Relaxed structures: P63/mmc PtSn(10-11) on P4mm PbTiO3(100)

3 cells of PtSn(10-11) on 5 of PbTiO3(100), with [01-1-1] along [02-1]; the film is strained by +1.6% and −2.0% in the plane and +0.4% along its normal. The learned potential PET-MAD placed the film on the substrate, for up to three pairs of terminations. DFT then relaxed up to 6 Å on each side of the interface, with the rest of the substrate held and the rest of the film rigid, and the same atoms of each slab alone.

The interface (75 O, 25 Pb, 24 Pt, 24 Sn and 25 Ti atoms), relaxed in r2SCAN+rVV10:
173
Lattice="-7.7907 4.1329 0 -3.8953 -8.2659 0 0 0 43.2" pbc="T T F"
O -5.845 -5.685 6.681
Pb -7.781 -4.306 6.693
Pb -3.886 -4.306 6.693
O -9.741 -1.552 6.681
O -5.845 -1.552 6.681
O -1.95 -1.552 6.681
Pb -7.781 -0.173 6.693
Pb -3.886 -0.173 6.693
O -5.845 2.581 6.681
Pb -7.781 3.959 6.693
Ti -5.839 -6.052 8.529
O -9.745 -3.694 8.542
O -5.849 -3.694 8.542
O -1.954 -3.694 8.542
Ti -9.735 -1.919 8.529
Ti -5.839 -1.919 8.529
Ti -1.944 -1.919 8.529
O -5.849 0.439 8.542
O -1.954 0.439 8.542
Ti -5.839 2.214 8.529
O -7.793 -5.687 8.561
O -3.898 -5.687 8.561
O -7.793 -1.554 8.561
O -3.898 -1.554 8.561
O -7.793 2.578 8.561
O -5.847 -5.707 10.533
O -9.742 -1.575 10.533
O -5.847 -1.575 10.533
O -1.951 -1.575 10.533
O -5.847 2.558 10.533
Pb -7.783 -4.147 10.557
Pb -3.887 -4.147 10.557
Pb -7.783 -0.014 10.557
Pb -3.887 -0.015 10.557
Pb -7.783 4.118 10.557
Ti -5.843 -6.035 12.467
O -7.791 -5.723 12.467
O -3.895 -5.723 12.467
O -9.738 -3.69 12.467
O -5.843 -3.69 12.467
O -1.948 -3.69 12.467
Ti -9.738 -1.902 12.467
Ti -5.843 -1.902 12.467
Ti -1.948 -1.902 12.467
O -7.791 -1.59 12.467
O -3.895 -1.59 12.467
O -5.843 0.443 12.467
O -1.948 0.443 12.467
Ti -5.843 2.231 12.467
O -7.791 2.542 12.467
Pb -3.895 -8.25 14.415
O -5.843 -5.723 14.415
Pb -7.791 -4.117 14.415
Pb -3.895 -4.117 14.415
O -9.738 -1.59 14.415
O -5.843 -1.59 14.415
O -1.948 -1.59 14.415
Pb -7.791 0.016 14.415
Pb -3.895 0.016 14.415
O -5.843 2.542 14.415
Ti -5.843 -6.035 16.363
O -7.791 -5.723 16.363
O -3.895 -5.723 16.363
O -9.738 -3.69 16.363
O -5.843 -3.69 16.363
O -1.948 -3.69 16.363
Ti -9.738 -1.902 16.363
Ti -5.843 -1.902 16.363
Ti -1.948 -1.902 16.363
O -7.791 -1.59 16.363
O -3.895 -1.59 16.363
O -5.843 0.443 16.363
O -1.948 0.443 16.363
Ti -5.843 2.231 16.363
O -7.791 2.542 16.363
Pb -3.895 -8.25 18.31
O -5.843 -5.723 18.31
Pb -7.791 -4.117 18.31
Pb -3.895 -4.117 18.31
O -9.738 -1.59 18.31
O -5.843 -1.59 18.31
O -1.948 -1.59 18.31
Pb -7.791 0.016 18.31
Pb -3.895 0.016 18.31
O -5.843 2.542 18.31
Ti -5.839 -6.019 20.245
O -7.791 -5.729 20.25
O -9.741 -3.695 20.233
O -5.839 -3.684 20.249
Ti -9.742 -1.928 20.225
Ti -5.825 -1.912 20.218
Ti -1.929 -1.896 20.246
O -7.798 -1.573 20.215
O -5.863 0.461 20.244
O -3.883 -5.726 20.275
O -1.917 -3.678 20.285
O -3.905 -1.595 20.256
O -1.967 0.468 20.267
Ti -5.82 2.244 20.257
O -7.793 2.526 20.25
Pb -7.756 0.126 22.058
O -5.877 -5.712 22.208
O -9.638 -1.684 22.226
O -5.942 -1.601 22.174
O -1.962 -1.585 22.192
O -5.87 2.463 22.236
Pb -3.94 -4.027 22.312
Pb -3.714 0.112 22.27
Pb -11.64 -4.074 22.365
Pb -7.789 -4.061 22.387
O -1.863 -3.807 23.989
O -5.865 -3.652 23.98
Ti -9.734 -1.79 24.048
Ti -5.75 -1.77 23.993
O -1.903 0.548 24.05
Ti -5.806 -5.964 24.086
O -9.881 -3.628 24.142
Ti -1.823 -2.038 24.062
O -3.887 -1.672 24.088
Ti -5.775 2.081 24.113
O -7.79 2.45 24.12
O -7.829 -5.79 24.171
O -3.901 -5.671 24.152
O -5.838 0.302 24.158
O -7.818 -1.783 24.442
Pt -10.682 -4.418 26.009
Pt -6.961 -2.98 26.021
Pt -3.049 -1.557 26.246
Sn -3.654 -6.214 27.134
Sn -3.643 0.824 27.056
Sn -7.522 -0.767 27.32
Pt -6.172 -5.194 27.361
Pt -2.221 -3.911 27.361
Pt -6.172 1.599 27.356
Sn -0.839 -1.442 27.592
Sn -8.688 -4.271 27.662
Sn -4.776 -2.97 27.655
Pt -5.299 -0.535 28.822
Pt -5.444 -7.378 28.881
Pt -9.372 -1.924 28.951
Sn -6.105 -5.082 30.128
Sn -2.209 -3.694 30.102
Sn -6.076 1.741 30.103
Pt -0.801 -1.362 30.308
Pt -8.639 -4.125 30.359
Pt -4.732 -2.725 30.362
Sn -11.144 -3.124 30.611
Sn -7.21 -1.699 30.579
Sn -3.294 -0.359 30.608
Pt -3.983 -4.893 31.839
Pt -7.878 0.618 31.839
Pt -3.983 1.996 31.839
Sn -8.538 -3.945 33.099
Sn -4.643 -2.567 33.099
Sn -0.747 -1.19 33.099
Pt -11.051 -2.943 33.31
Pt -7.156 -1.565 33.31
Pt -3.26 -0.187 33.31
Sn -5.779 -6.054 33.568
Sn -9.675 -0.544 33.568
Sn -5.779 0.834 33.568
Pt -6.465 -3.696 34.879
Pt -2.57 -2.318 34.879
Pt -6.465 3.192 34.879
Sn -11.002 -2.76 36.099
Sn -7.106 -1.382 36.099
Sn -3.211 -0.005 36.099
Pt -5.7 -6.034 36.211
Pt -9.596 -0.523 36.211
Pt -5.7 0.854 36.211
Sn -8.209 -5.022 36.541
Sn -4.314 -3.644 36.541
Sn -8.209 1.866 36.541

The strained slab of P63/mmc PtSn(10-11) alone (24 Pt and 24 Sn atoms), relaxed in r2SCAN+rVV10:
48
Lattice="-7.7907 4.1329 0 -3.8953 -8.2659 0 0 0 24" pbc="T T F"
Pt -10.811 -4.352 6.851
Pt -6.916 -2.974 6.851
Pt -3.02 -1.597 6.851
Sn -3.643 -6.158 7.7
Sn -7.538 -0.648 7.7
Sn -3.643 0.73 7.699
Pt -6.135 -5.253 8.067
Pt -2.24 -3.876 8.067
Pt -6.135 1.635 8.067
Sn -8.655 -4.27 8.283
Sn -4.76 -2.892 8.283
Sn -0.865 -1.514 8.283
Pt -5.444 -7.437 9.542
Pt -9.339 -1.927 9.542
Pt -5.444 -0.549 9.542
Sn -6.098 -5.115 10.769
Sn -2.203 -3.738 10.769
Sn -6.098 1.773 10.769
Pt -8.614 -4.121 10.998
Pt -4.719 -2.743 10.998
Pt -0.824 -1.366 10.998
Sn -11.127 -3.114 11.231
Sn -7.231 -1.736 11.231
Sn -3.336 -0.359 11.231
Pt -3.999 -4.916 12.489
Pt -7.894 0.595 12.489
Pt -3.999 1.973 12.489
Sn -8.554 -3.968 13.748
Sn -4.659 -2.59 13.748
Sn -0.763 -1.212 13.748
Pt -11.067 -2.966 13.959
Pt -7.171 -1.588 13.959
Pt -3.276 -0.21 13.959
Sn -5.795 -6.077 14.218
Sn -9.691 -0.567 14.218
Sn -5.795 0.811 14.218
Pt -6.481 -3.719 15.528
Pt -2.586 -2.341 15.528
Pt -6.481 3.169 15.528
Sn -11.018 -2.783 16.748
Sn -7.122 -1.405 16.748
Sn -3.227 -0.028 16.748
Pt -5.716 -6.057 16.861
Pt -9.612 -0.547 16.861
Pt -5.716 0.831 16.861
Sn -8.225 -5.045 17.191
Sn -4.33 -3.667 17.191
Sn -8.225 1.843 17.191

The interface (75 O, 25 Pb, 24 Pt, 24 Sn and 25 Ti atoms), relaxed in r2SCAN+rVV10:
173
Lattice="-7.7907 4.1329 0 -3.8953 -8.2659 0 0 0 43.2" pbc="T T F"
O -7.788 -5.756 6.568
O -3.892 -5.756 6.568
O -7.788 -1.623 6.568
O -3.892 -1.623 6.568
O -7.788 2.51 6.568
O -9.738 -3.665 6.678
O -5.842 -3.665 6.678
O -1.947 -3.665 6.678
O -5.842 0.468 6.678
O -1.947 0.468 6.678
Ti -5.845 -6.03 6.756
Ti -9.741 -1.897 6.756
Ti -5.845 -1.897 6.756
Ti -1.95 -1.897 6.756
Ti -5.845 2.236 6.756
Pb -3.896 -8.19 8.421
Pb -7.791 -4.057 8.421
Pb -3.896 -4.057 8.421
Pb -7.791 0.076 8.421
Pb -3.896 0.076 8.421
O -5.843 -5.753 8.566
O -9.738 -1.62 8.566
O -5.843 -1.62 8.566
O -1.948 -1.62 8.566
O -5.843 2.512 8.566
O -7.79 -5.717 10.529
O -3.894 -5.717 10.529
O -9.74 -3.671 10.532
O -5.845 -3.671 10.532
O -1.949 -3.671 10.532
O -7.79 -1.584 10.529
O -3.894 -1.584 10.529
O -5.844 0.461 10.532
O -1.949 0.462 10.532
O -7.79 2.549 10.529
Ti -5.849 -6.039 10.552
Ti -9.745 -1.906 10.552
Ti -5.849 -1.906 10.552
Ti -1.954 -1.906 10.552
Ti -5.849 2.227 10.552
Pb -3.895 -8.25 12.465
O -5.843 -5.723 12.465
Pb -7.791 -4.117 12.465
Pb -3.895 -4.117 12.465
O -9.738 -1.59 12.465
O -5.843 -1.59 12.465
O -1.948 -1.59 12.465
Pb -7.791 0.016 12.465
Pb -3.895 0.016 12.465
O -5.843 2.542 12.465
Ti -5.843 -6.035 14.413
O -7.791 -5.723 14.413
O -3.895 -5.723 14.413
O -9.738 -3.69 14.413
O -5.843 -3.69 14.413
O -1.948 -3.69 14.413
Ti -9.738 -1.902 14.413
Ti -5.843 -1.902 14.413
Ti -1.948 -1.902 14.413
O -7.791 -1.59 14.413
O -3.895 -1.59 14.413
O -5.843 0.443 14.413
O -1.948 0.443 14.413
Ti -5.843 2.231 14.413
O -7.791 2.542 14.413
Pb -3.895 -8.25 16.36
O -5.843 -5.723 16.36
Pb -7.791 -4.117 16.36
Pb -3.895 -4.117 16.36
O -9.738 -1.59 16.36
O -5.843 -1.59 16.36
O -1.948 -1.59 16.36
Pb -7.791 0.016 16.36
Pb -3.895 0.016 16.36
O -5.843 2.542 16.36
Ti -5.843 -6.035 18.308
O -7.791 -5.723 18.308
O -3.895 -5.723 18.308
O -9.738 -3.69 18.308
O -5.843 -3.69 18.308
O -1.948 -3.69 18.308
Ti -9.738 -1.902 18.308
Ti -5.843 -1.902 18.308
Ti -1.948 -1.902 18.308
O -7.791 -1.59 18.308
O -3.895 -1.59 18.308
O -5.843 0.443 18.308
O -1.948 0.443 18.308
Ti -5.843 2.231 18.308
O -7.791 2.542 18.308
Pb -11.68 -4.125 20.239
Pb -7.808 -4.106 20.221
Pb -3.859 -4.133 20.227
O -9.739 -1.579 20.244
O -5.864 -1.572 20.243
O -1.943 -1.576 20.237
Pb -7.773 -0.015 20.247
Pb -3.883 -0.016 20.238
O -5.823 2.564 20.243
O -5.869 -5.741 20.259
Ti -5.826 -5.993 22.193
O -7.781 -5.673 22.248
O -3.93 -5.685 22.183
O -1.989 -3.753 22.215
O -9.723 -3.67 22.18
O -5.84 -3.736 22.231
Ti -1.917 -1.978 22.211
Ti -5.835 -1.948 22.226
O -3.876 -1.607 22.151
Ti -5.805 2.271 22.214
O -7.788 2.548 22.16
Ti -9.709 -1.874 22.262
O -7.796 -1.581 22.262
O -5.825 0.471 22.256
O -1.946 0.487 22.266
O -5.784 -1.622 24.05
Pb -7.85 -4.152 24.136
Pb -3.877 -4.154 24.076
O -9.969 -1.673 24.129
O -1.937 -1.613 24.062
Pb -3.74 -0.152 24.055
O -5.888 2.668 24.083
Pb -7.802 4.001 24.087
O -5.852 -5.635 24.234
Pb -7.346 0.058 24.211
Pt -5.341 -6.677 25.984
Pt -9.159 -1.266 26.059
Pt -5.35 0.154 26.383
Sn -1.993 -3.059 27.127
Sn -5.986 2.499 27.12
Sn -5.93 -4.47 27.381
Pt -8.464 -3.547 27.398
Pt -4.497 -2.134 27.484
Pt -0.661 -0.628 27.474
Sn -3.166 -6.613 27.662
Sn -7.14 -1.175 27.742
Sn -3.115 0.289 27.74
Pt -7.74 1.273 28.94
Pt -7.764 -5.67 28.991
Pt -3.77 -4.305 28.953
Sn -8.405 -3.336 30.187
Sn -4.494 -1.978 30.191
Sn -0.615 -0.57 30.202
Pt -3.116 -6.483 30.43
Pt -7.022 -0.961 30.417
Pt -3.132 0.415 30.448
Sn -5.622 -5.462 30.68
Sn -9.514 0.049 30.68
Sn -5.646 1.409 30.683
Pt -10.197 -4.503 31.925
Pt -6.301 -3.125 31.925
Pt -2.406 -1.748 31.925
Sn -3.066 -6.311 33.184
Sn -6.961 -0.8 33.184
Sn -3.066 0.578 33.184
Pt -5.579 -5.308 33.395
Pt -9.474 0.202 33.395
Pt -5.579 1.58 33.395
Sn -8.098 -4.287 33.654
Sn -4.202 -2.91 33.654
Sn -8.098 2.601 33.654
Pt -4.888 -7.439 34.964
Pt -8.783 -1.929 34.964
Pt -4.888 -0.551 34.964
Sn -5.53 -5.126 36.184
Sn -9.425 0.385 36.184
Sn -5.53 1.763 36.184
Pt -8.019 -4.267 36.296
Pt -4.123 -2.889 36.296
Pt -8.019 2.621 36.296
Sn -10.527 -3.255 36.627
Sn -6.632 -1.877 36.627
Sn -2.737 -0.499 36.627

The interface (75 O, 25 Pb, 24 Pt, 24 Sn and 25 Ti atoms), relaxed in r2SCAN+rVV10:
173
Lattice="-7.7907 4.1329 0 -3.8953 -8.2659 0 0 0 43.2" pbc="T T F"
O -5.845 -5.685 6.514
Pb -7.781 -4.306 6.526
Pb -3.886 -4.306 6.526
O -9.741 -1.552 6.514
O -5.845 -1.552 6.514
O -1.95 -1.552 6.514
Pb -7.781 -0.173 6.526
Pb -3.886 -0.173 6.526
O -5.845 2.581 6.514
Pb -7.781 3.959 6.526
Ti -5.839 -6.052 8.362
O -7.793 -5.687 8.394
O -3.898 -5.687 8.394
O -9.745 -3.694 8.375
O -5.849 -3.694 8.375
O -1.954 -3.694 8.375
Ti -9.735 -1.919 8.362
Ti -5.839 -1.919 8.362
Ti -1.944 -1.919 8.362
O -7.793 -1.554 8.394
O -3.898 -1.554 8.394
O -5.849 0.439 8.375
O -1.954 0.439 8.375
Ti -5.839 2.214 8.362
O -7.793 2.578 8.394
O -5.847 -5.707 10.366
Pb -7.783 -4.147 10.39
Pb -3.887 -4.147 10.39
O -9.742 -1.575 10.366
O -5.847 -1.575 10.366
O -1.951 -1.575 10.366
Pb -7.783 -0.014 10.39
Pb -3.887 -0.015 10.39
O -5.847 2.558 10.366
Pb -7.783 4.118 10.39
Ti -5.843 -6.035 12.3
O -7.791 -5.723 12.3
O -3.895 -5.723 12.3
O -9.738 -3.69 12.3
O -5.843 -3.69 12.3
O -1.948 -3.69 12.3
Ti -9.738 -1.902 12.3
Ti -5.843 -1.902 12.3
Ti -1.948 -1.902 12.3
O -7.791 -1.59 12.3
O -3.895 -1.59 12.3
O -5.843 0.443 12.3
O -1.948 0.443 12.3
Ti -5.843 2.231 12.3
O -7.791 2.542 12.3
Pb -3.895 -8.25 14.248
O -5.843 -5.723 14.248
Pb -7.791 -4.117 14.248
Pb -3.895 -4.117 14.248
O -9.738 -1.59 14.248
O -5.843 -1.59 14.248
O -1.948 -1.59 14.248
Pb -7.791 0.016 14.248
Pb -3.895 0.016 14.248
O -5.843 2.542 14.248
Ti -5.843 -6.035 16.196
O -7.791 -5.723 16.196
O -3.895 -5.723 16.196
O -9.738 -3.69 16.196
O -5.843 -3.69 16.196
O -1.948 -3.69 16.196
Ti -9.738 -1.902 16.196
Ti -5.843 -1.902 16.196
Ti -1.948 -1.902 16.196
O -7.791 -1.59 16.196
O -3.895 -1.59 16.196
O -5.843 0.443 16.196
O -1.948 0.443 16.196
Ti -5.843 2.231 16.196
O -7.791 2.542 16.196
Pb -3.895 -8.25 18.143
O -5.843 -5.723 18.143
Pb -7.791 -4.117 18.143
Pb -3.895 -4.117 18.143
O -9.738 -1.59 18.143
O -5.843 -1.59 18.143
O -1.948 -1.59 18.143
Pb -7.791 0.016 18.143
Pb -3.895 0.016 18.143
O -5.843 2.542 18.143
Ti -5.836 -6.075 20.045
O -3.889 -5.707 20.032
O -5.861 0.434 20.047
O -7.768 -5.72 20.087
O -9.724 -3.672 20.116
O -1.96 -3.677 20.093
Ti -9.75 -1.895 20.056
Ti -1.942 -1.891 20.095
Ti -5.86 -1.832 20.117
O -7.827 -1.565 20.105
O -3.914 -1.608 20.138
O -1.933 0.42 20.055
Ti -5.844 2.201 20.087
O -7.772 2.529 20.088
O -5.844 -3.623 20.154
Pb -3.865 -3.916 21.936
O -5.713 -5.788 21.966
Pb -7.772 -4.031 21.977
O -1.934 -1.62 22.023
O -9.811 -1.57 22.08
O -5.985 -1.509 22.103
Pb -0.075 -0.011 22.09
O -5.79 2.42 22.056
Pb -3.894 0.022 22.212
Pb -7.797 0.054 22.188
O -5.726 -3.828 23.691
Ti -5.87 -6.007 23.779
O -9.742 -3.716 23.788
O -3.926 -1.705 23.829
O -2.016 0.467 23.807
O -7.697 -5.606 23.945
Ti -9.831 -1.935 23.883
O -7.734 2.389 23.909
Ti -5.746 2.429 23.945
O -2.027 -3.724 24.037
Ti -5.736 -2.116 23.997
Ti -1.871 -1.958 23.998
O -7.891 -1.597 24.187
O -3.953 -5.971 24.401
O -5.478 0.68 24.45
Sn -4.465 0.05 26.257
Sn -4.291 -6.937 26.381
Sn -8.161 -1.454 26.381
Pt -9.637 -3.833 26.539
Pt -1.95 -1.001 26.504
Pt -5.685 -2.318 26.638
Sn -7.116 -4.548 26.714
Sn -3.265 -3.266 26.728
Sn -7.278 2.269 26.782
Pt -2.649 1.373 27.785
Pt -10.381 -1.409 27.874
Pt -6.548 -0.012 27.939
Sn -9.697 -3.765 29.242
Sn -1.924 -0.96 29.249
Sn -5.82 -2.342 29.342
Pt -7.174 -4.802 29.496
Pt -3.295 -3.397 29.491
Pt -7.188 2.118 29.527
Sn -4.676 -5.802 29.673
Sn -8.599 -0.27 29.731
Sn -4.674 1.091 29.675
Pt -4.003 -8.108 30.987
Pt -7.912 -2.629 31.003
Pt -3.977 -1.229 31.005
Sn -7.237 -4.942 32.235
Sn -3.342 -3.565 32.235
Sn -7.237 1.946 32.235
Pt -4.726 -5.937 32.462
Pt -8.621 -0.426 32.462
Pt -4.726 0.951 32.462
Sn -10.003 -2.801 32.703
Sn -6.108 -1.423 32.703
Sn -2.212 -0.045 32.703
Pt -9.341 -5.13 33.945
Pt -5.446 -3.753 33.945
Pt -1.55 -2.375 33.945
Sn -4.763 -6.083 35.209
Sn -8.658 -0.573 35.209
Sn -4.763 0.805 35.209
Pt -10.039 -2.939 35.396
Pt -6.143 -1.561 35.396
Pt -2.248 -0.184 35.396
Sn -7.549 -3.857 35.799
Sn -3.654 -2.479 35.799
Sn -7.549 3.032 35.799
Pt -6.908 -6.173 36.669
Pt -3.013 -4.795 36.669
Pt -6.908 0.716 36.669

The strained slab of P63/mmc PtSn(10-11) alone (24 Pt and 24 Sn atoms), relaxed in r2SCAN+rVV10:
48
Lattice="-7.7907 4.1329 0 -3.8953 -8.2659 0 0 0 24" pbc="T T F"
Sn -4.353 -6.833 6.788
Sn -8.248 -1.322 6.788
Sn -4.353 0.056 6.788
Sn -7.122 -4.596 7.248
Pt -9.611 -3.725 7.167
Sn -3.227 -3.218 7.248
Pt -5.716 -2.347 7.167
Pt -1.821 -0.97 7.167
Sn -7.122 2.292 7.248
Pt -10.384 -1.413 8.483
Pt -6.489 -0.035 8.483
Pt -2.593 1.343 8.483
Sn -9.706 -3.747 9.804
Sn -5.811 -2.37 9.804
Sn -1.916 -0.992 9.804
Pt -7.182 -4.771 10.027
Pt -3.287 -3.393 10.027
Pt -7.182 2.117 10.027
Sn -4.675 -5.772 10.243
Sn -8.57 -0.262 10.243
Sn -4.675 1.116 10.243
Pt -4.007 -8.115 11.53
Pt -7.902 -2.604 11.53
Pt -4.007 -1.227 11.53
Sn -7.239 -4.931 12.764
Sn -3.344 -3.553 12.764
Sn -7.239 1.958 12.764
Pt -4.728 -5.925 12.99
Pt -8.623 -0.415 12.99
Pt -4.728 0.963 12.99
Sn -10.005 -2.789 13.231
Sn -6.109 -1.411 13.231
Sn -2.214 -0.034 13.231
Pt -9.343 -5.119 14.473
Pt -5.447 -3.741 14.473
Pt -1.552 -2.363 14.473
Sn -4.764 -6.072 15.737
Sn -8.66 -0.561 15.737
Sn -4.764 0.816 15.737
Pt -10.04 -2.927 15.924
Pt -6.145 -1.55 15.924
Pt -2.25 -0.172 15.924
Sn -7.551 -3.845 16.327
Sn -3.655 -2.467 16.327
Sn -7.551 3.043 16.327
Pt -6.91 -6.161 17.197
Pt -3.015 -4.784 17.197
Pt -6.91 0.727 17.197
